Relaxed surfaces of HfCuGe2 (P4/nmm)

Miller indices refer to the conventional cell with roughly a = 3.7 Å, c = 9.1 Å. A slab's termination, or an adsorbate's site, needn't be the most stable one. Unless it was free, the lattice is the bulk crystal's, which may come from another functional.

A (302) slab (18 Cu, 36 Ge and 18 Hf atoms), relaxed in r2SCAN+rVV10:
72
Lattice="3.7553 0 0 0 28.1885 0 0 0 26.4619" pbc="T T F"
Ge 0.939 3.455 7.571
Ge 0.939 25.831 7.739
Hf 2.816 5.552 8.304
Cu 2.816 27.053 8.299
Ge 0.939 22.055 8.64
Cu 0.939 7.672 8.724
Ge 0.939 16.118 8.736
Ge 2.816 9.036 8.784
Hf 0.939 0.976 8.918
Ge 2.816 3.038 9.315
Cu 2.816 17.368 9.263
Hf 2.816 24.273 9.387
Ge 0.939 12.366 9.691
Hf 0.939 19.576 9.973
Cu 0.939 26.427 10.142
Ge 0.939 5.777 10.201
Hf 2.816 14.544 10.346
Ge 2.816 21.654 10.372
Ge 2.816 27.97 10.513
Cu 2.816 7.351 10.594
Hf 0.939 9.791 10.888
Cu 0.939 16.743 11.122
Ge 0.939 2.555 11.283
Ge 2.816 11.892 11.402
Ge 0.939 24.352 11.378
Ge 2.816 18.289 11.473
Hf 2.816 4.62 11.851
Cu 2.816 25.93 11.905
Ge 0.939 14.63 12.324
Ge 0.939 21.084 12.347
Cu 0.939 6.932 12.382
Hf 0.939 0.023 12.521
Ge 2.816 8.587 12.622
Cu 2.816 16.219 12.847
Hf 2.816 23.132 12.969
Ge 2.816 2.093 13.091
Ge 0.939 11.363 13.371
Hf 0.939 18.513 13.493
Cu 0.939 25.425 13.615
Ge 0.939 4.869 13.84
Hf 2.816 13.433 13.941
Cu 2.816 6.524 14.079
Ge 2.816 20.561 14.115
Ge 2.816 27.014 14.137
Hf 0.939 8.836 14.611
Cu 0.939 15.714 14.557
Ge 0.939 23.356 14.989
Ge 0.939 1.564 15.06
Ge 2.816 17.292 15.084
Ge 2.816 10.901 15.178
Cu 2.816 24.901 15.339
Hf 2.816 3.665 15.574
Cu 0.939 6.105 15.867
Ge 0.939 13.675 15.949
Ge 0.939 19.99 16.09
Hf 0.939 27.101 16.115
Ge 2.816 7.679 16.261
Cu 2.816 15.217 16.32
Hf 2.816 22.069 16.489
Ge 2.816 1.09 16.771
Ge 0.939 10.418 17.147
Hf 0.939 17.372 17.075
Cu 0.939 24.277 17.199
Hf 2.816 12.48 17.543
Ge 0.939 4.42 17.678
Cu 2.816 5.784 17.738
Ge 2.816 25.527 17.725
Ge 2.816 19.589 17.822
Hf 0.939 7.904 18.158
Cu 0.939 14.592 18.162
Ge 2.816 15.814 18.723
Ge 2.816 10.001 18.891

A (215) slab (18 Cu, 36 Ge and 18 Hf atoms), relaxed in r2SCAN+rVV10:
72
Lattice="8.3971 0 0 0 12.3503 0 0 0 25.4679" pbc="T T F"
Ge 7.278 9.481 7.352
Ge 2.98 6.573 7.562
Cu 2.328 4.267 7.661
Ge 3.93 2.375 7.839
Ge 0.476 11.219 7.897
Hf 5.463 7.536 8.012
Hf 1.398 1.459 8.091
Cu 4.678 4.835 8.108
Ge 2.961 11.53 8.649
Cu 7.052 5.402 8.699
Ge 8.048 7.577 8.821
Ge 0.362 3.729 8.956
Hf 2.102 8.839 9.053
Hf 6.265 2.621 9.203
Ge 5.458 12.208 9.242
Cu 1.335 5.968 9.292
Ge 7.946 0.363 9.893
Cu 3.746 6.566 10.005
Ge 4.617 8.964 10.058
Hf 7.126 10.044 10.222
Hf 2.916 3.633 10.332
Ge 5.43 4.844 10.43
Ge 2.106 0.885 10.604
Cu 6.307 7.155 10.627
Ge 4.622 1.494 11.183
Cu 0.408 7.724 11.162
Ge 1.254 10.045 11.329
Hf 7.99 4.795 11.512
Hf 3.798 11.169 11.478
Ge 2.07 5.953 11.658
Ge 7.13 2.087 11.827
Cu 2.935 8.273 11.807
Ge 1.261 2.665 12.425
Cu 5.457 8.856 12.416
Ge 6.293 11.181 12.565
Hf 0.435 12.301 12.695
Hf 4.603 5.969 12.773
Ge 7.142 7.088 12.903
Ge 3.778 3.254 13.043
Cu 7.979 9.413 13.052
Ge 6.305 3.832 13.641
Cu 2.103 9.996 13.661
Ge 2.969 12.316 13.81
Hf 5.445 1.124 13.956
Hf 1.24 7.1 13.99
Ge 3.784 8.224 14.139
Ge 0.416 4.425 14.285
Cu 4.63 10.546 14.306
Cu 7.129 11.114 14.841
Ge 2.932 5.034 14.864
Ge 8.005 1.075 15.038
Hf 2.123 2.286 15.136
Hf 6.309 8.226 15.246
Ge 0.421 9.305 15.41
Cu 1.292 11.703 15.463
Ge 5.49 5.556 15.575
Ge 7.978 6.061 16.226
Cu 3.704 12.302 16.176
Hf 7.17 3.298 16.265
Hf 2.936 9.43 16.415
Ge 4.676 2.19 16.512
Ge 5.387 10.692 16.647
Cu 6.383 0.517 16.769
Ge 2.077 6.74 16.819
Cu 0.36 1.084 17.36
Hf 3.64 4.46 17.377
Hf 7.972 10.734 17.456
Ge 1.109 3.545 17.629
Ge 4.562 7.051 17.57
Cu 2.71 1.652 17.806
Ge 2.058 11.697 17.906
Ge 6.157 8.788 18.116
